Relaxed structures: I41md NbAs(103) on Fm-3m Au(100)

3 cells of NbAs(103) on 10 of Au(100), with [3-1-1] along [010]; the film is strained by +3.4% and +0.9% in the plane and −1.1% along its normal. The learned potential PET-MAD placed the film on the substrate, for up to three pairs of terminations. DFT then relaxed up to 6 Å on each side of the interface, with the rest of the substrate held and the rest of the film rigid, and the same atoms of each slab alone.

The interface (30 As, 60 Au and 30 Nb atoms), relaxed in r2SCAN+rVV10:
120
Lattice="-5.8147 5.8147 0 -8.722 -5.8147 0 0 0 38.4" pbc="T T F"
Au -7.266 -4.367 7.58
Au -10.173 -1.46 7.58
Au -7.266 -1.46 7.58
Au -4.358 -1.46 7.58
Au -10.173 1.448 7.58
Au -7.266 1.448 7.58
Au -4.358 1.448 7.58
Au -1.451 1.448 7.58
Au -7.266 4.355 7.58
Au -4.358 4.355 7.58
Au -8.721 -2.915 9.617
Au -5.814 -2.915 9.617
Au -11.628 -0.007 9.617
Au -8.721 -0.007 9.617
Au -5.814 -0.007 9.617
Au -2.906 -0.007 9.617
Au -8.721 2.9 9.617
Au -5.814 2.9 9.617
Au -2.906 2.9 9.617
Au -5.814 5.807 9.617
Au -10.169 -4.358 11.685
Au -7.262 -4.358 11.685
Au -13.076 -1.451 11.685
Au -10.169 -1.451 11.685
Au -7.262 -1.451 11.685
Au -4.354 -1.451 11.685
Au -10.169 1.457 11.685
Au -7.262 1.457 11.685
Au -4.354 1.457 11.685
Au -7.262 4.364 11.685
Au -8.742 -2.899 13.727
Au -11.64 0.002 13.717
Au -8.725 0.013 13.736
Au -5.82 0.021 13.746
Au -2.896 0.023 13.737
Au -8.706 2.916 13.725
Au -5.809 2.912 13.741
Au -2.919 2.907 13.75
Au -5.816 -2.887 13.75
Au -5.822 5.804 13.751
Au -7.322 -4.364 15.748
Au -10.185 1.486 15.741
Au -10.172 -4.348 15.824
Au -10.231 -1.457 15.77
Au -7.316 -1.423 15.755
Au -4.334 -1.403 15.767
Au -7.263 1.444 15.815
Au -4.38 1.454 15.796
Au -7.277 4.358 15.798
Au -4.359 4.357 15.819
Au -5.881 -2.845 17.645
Au -8.86 -0.007 17.753
Au -3.044 0.117 17.83
Au -5.816 2.867 17.835
Au -11.652 0.1 17.912
Au -8.653 2.86 17.918
Au -2.929 2.91 17.912
Au -5.828 5.701 17.864
Au -8.806 -2.848 18.004
Au -6.023 -0.103 18.168
As -7.624 -4.755 19.857
As -4.69 -2.858 19.877
As -1.865 -0.902 19.874
Nb -10.102 -4.215 20.248
As -11.537 -1.906 20.235
As -5.724 1.914 20.204
Nb -7.151 -2.22 20.285
As -8.616 0.024 20.253
Nb -4.301 -0.334 20.4
Nb -11.096 0.578 20.892
Nb -8.167 2.541 20.9
Nb -5.293 4.481 20.862
As -8.885 -2.868 22.186
As -3.065 1.031 22.234
As -5.997 -0.922 22.266
Nb -11.373 -2.247 22.826
Nb -8.474 -0.311 22.839
As -12.802 0.01 22.808
Nb -5.558 1.639 22.827
As -9.889 1.961 22.818
As -6.968 3.904 22.811
Nb -6.583 -3.217 23.425
Nb -3.668 -1.276 23.435
Nb -0.758 0.672 23.424
As -10.17 -0.892 24.76
As -7.263 1.046 24.76
As -4.356 2.985 24.76
As -8.272 -3.812 25.355
As -5.365 -1.874 25.355
Nb -12.658 -0.256 25.392
As -2.458 0.064 25.355
Nb -9.751 1.682 25.392
Nb -6.844 3.62 25.392
Nb -10.77 -3.168 25.989
Nb -7.862 -1.23 25.989
Nb -4.955 0.709 25.989
As -11.425 1.048 27.325
As -8.518 2.986 27.325
As -5.611 4.924 27.325
As -9.559 -1.823 27.857
As -6.652 0.115 27.857
As -3.744 2.053 27.857
Nb -8.107 -4.136 27.998
Nb -5.199 -2.197 27.998
Nb -2.292 -0.259 27.998
Nb -12.054 -1.173 28.664
Nb -9.147 0.766 28.664
Nb -6.24 2.704 28.664
As -9.883 -4.613 30.004
As -6.976 -2.675 30.004
As -4.069 -0.737 30.004
Nb -9.434 -2.117 30.299
Nb -6.527 -0.179 30.299
Nb -3.619 1.76 30.299
Nb -13.243 0.647 30.518
Nb -10.336 2.585 30.518
Nb -7.428 4.524 30.518
As -10.721 0.001 30.794
As -7.814 1.939 30.794
As -4.907 3.877 30.794

The strained slab of I41md NbAs(103) alone (30 As and 30 Nb atoms), relaxed in r2SCAN+rVV10:
60
Lattice="-5.8147 5.8147 0 -8.722 -5.8147 0 0 0 25.6" pbc="T T F"
As -7.7 -4.728 7.247
As -4.793 -2.79 7.247
As -1.886 -0.852 7.247
As -11.521 -1.968 7.756
As -8.613 -0.029 7.756
As -5.706 1.908 7.756
Nb -10.11 -4.242 8.02
Nb -7.203 -2.304 8.019
Nb -4.296 -0.365 8.02
Nb -11.13 0.618 8.397
Nb -8.223 2.556 8.397
Nb -5.315 4.494 8.397
As -8.932 -2.839 9.849
As -6.025 -0.901 9.849
As -3.117 1.037 9.849
As -12.836 0.045 10.337
As -9.929 1.984 10.337
As -7.022 3.922 10.337
Nb -11.43 -2.197 10.377
Nb -8.523 -0.258 10.377
Nb -5.615 1.68 10.377
Nb -6.609 -3.2 10.997
Nb -3.702 -1.262 10.997
Nb -0.795 0.677 10.997
As -10.207 -0.875 12.318
As -7.3 1.063 12.318
As -4.392 3.001 12.318
As -8.309 -3.796 12.913
As -5.402 -1.857 12.913
As -2.494 0.081 12.913
Nb -12.695 -0.24 12.95
Nb -9.788 1.699 12.95
Nb -6.88 3.637 12.95
Nb -10.806 -3.151 13.547
Nb -7.899 -1.213 13.547
Nb -4.991 0.725 13.547
As -11.462 1.064 14.883
As -8.555 3.002 14.883
As -5.647 4.941 14.883
As -9.596 -1.807 15.415
As -6.688 0.132 15.415
As -3.781 2.07 15.415
Nb -8.143 -4.119 15.556
Nb -5.236 -2.181 15.556
Nb -2.329 -0.243 15.556
Nb -12.091 -1.156 16.222
Nb -9.184 0.782 16.222
Nb -6.276 2.72 16.222
As -9.92 -4.596 17.562
As -7.013 -2.658 17.562
As -4.105 -0.72 17.562
Nb -9.47 -2.101 17.858
Nb -6.563 -0.162 17.858
Nb -3.656 1.776 17.858
Nb -13.28 0.663 18.076
Nb -10.372 2.602 18.076
Nb -7.465 4.54 18.076
As -10.758 0.017 18.352
As -7.851 1.955 18.352
As -4.943 3.893 18.352
